Relaxed structures: ZrNCl on SnSe

In the stack, the two sheets are strained by up to about 3% to share a cell.

The stack (Cl22N22Se14Sn14Zr22), relaxed in r2SCAN+rVV10:
94
Lattice="9.7193 0 0 0.9527 13.1173 0 0 0 26.5283" pbc="T T F"
Sn 2.985 0.856 6.996
Sn 8.675 2.726 6.993
Sn 4.647 4.601 6.985
Sn 0.613 6.477 6.99
Sn 6.304 8.349 6.998
Sn 2.27 10.225 6.998
Sn 7.962 12.099 6.998
Se 9.582 0.077 7.242
Se 5.556 1.953 7.239
Se 1.523 3.83 7.243
Se 7.215 5.704 7.239
Se 3.184 7.575 7.212
Se 8.874 9.451 7.205
Se 4.843 11.323 7.23
Se 2.711 1.018 9.689
Se 8.412 2.885 9.679
Se 4.382 4.757 9.665
Se 10.059 6.642 9.677
Se 6.03 8.514 9.692
Se 1.999 10.376 9.691
Se 7.688 12.259 9.69
Sn 5.828 1.801 9.932
Sn 1.797 3.67 9.935
Sn 7.489 5.537 9.93
Sn 3.457 7.407 9.899
Sn 9.133 9.294 9.894
Sn 5.109 11.171 9.925
Sn 1.09 13.035 9.937
Cl 4.49 0.954 13.328
Cl 1.047 2.148 13.324
Cl 7.318 3.348 13.325
Cl 3.873 4.54 13.327
Cl 0.427 5.728 13.327
Cl 6.694 6.931 13.332
Cl 3.251 8.127 13.346
Cl 9.533 9.305 13.344
Cl 6.086 10.494 13.33
Cl 2.63 11.695 13.323
Cl 8.892 12.885 13.327
Zr 2.4 0.567 15.12
Zr 8.672 1.759 15.121
Zr 5.223 2.953 15.121
Zr 1.778 4.145 15.122
Zr 8.049 5.336 15.122
Zr 4.603 6.529 15.126
Zr 1.154 7.721 15.127
Zr 7.424 8.913 15.128
Zr 3.976 10.109 15.128
Zr 10.249 11.303 15.126
Zr 6.802 12.493 15.124
N 0.319 0.164 15.557
N 6.591 1.358 15.556
N 3.143 2.548 15.556
N 9.416 3.739 15.557
N 5.969 4.932 15.557
N 2.521 6.124 15.558
N 8.792 7.316 15.559
N 5.344 8.512 15.561
N 1.896 9.705 15.562
N 8.169 10.896 15.56
N 4.72 12.087 15.558
N 2.39 0.575 17.264
N 8.661 1.767 17.263
N 5.212 2.96 17.263
N 1.767 4.153 17.264
N 8.039 5.344 17.263
N 4.592 6.536 17.265
N 1.143 7.729 17.265
N 7.415 8.922 17.266
N 3.967 10.115 17.268
N 10.239 11.309 17.265
N 6.792 12.501 17.263
Zr 0.31 0.171 17.704
Zr 6.58 1.365 17.703
Zr 3.132 2.556 17.702
Zr 9.405 3.748 17.702
Zr 5.958 4.94 17.703
Zr 2.51 6.132 17.704
Zr 8.781 7.325 17.704
Zr 5.335 8.518 17.705
Zr 1.884 9.711 17.705
Zr 8.158 10.905 17.704
Zr 4.71 12.096 17.703
Cl 4.485 0.97 19.487
Cl 1.036 2.164 19.487
Cl 7.306 3.355 19.487
Cl 3.861 4.548 19.489
Cl 10.132 5.739 19.488
Cl 6.684 6.933 19.489
Cl 3.236 8.123 19.488
Cl 9.509 9.318 19.488
Cl 6.062 10.51 19.488
Cl 2.613 11.703 19.489
Cl 8.884 12.895 19.489
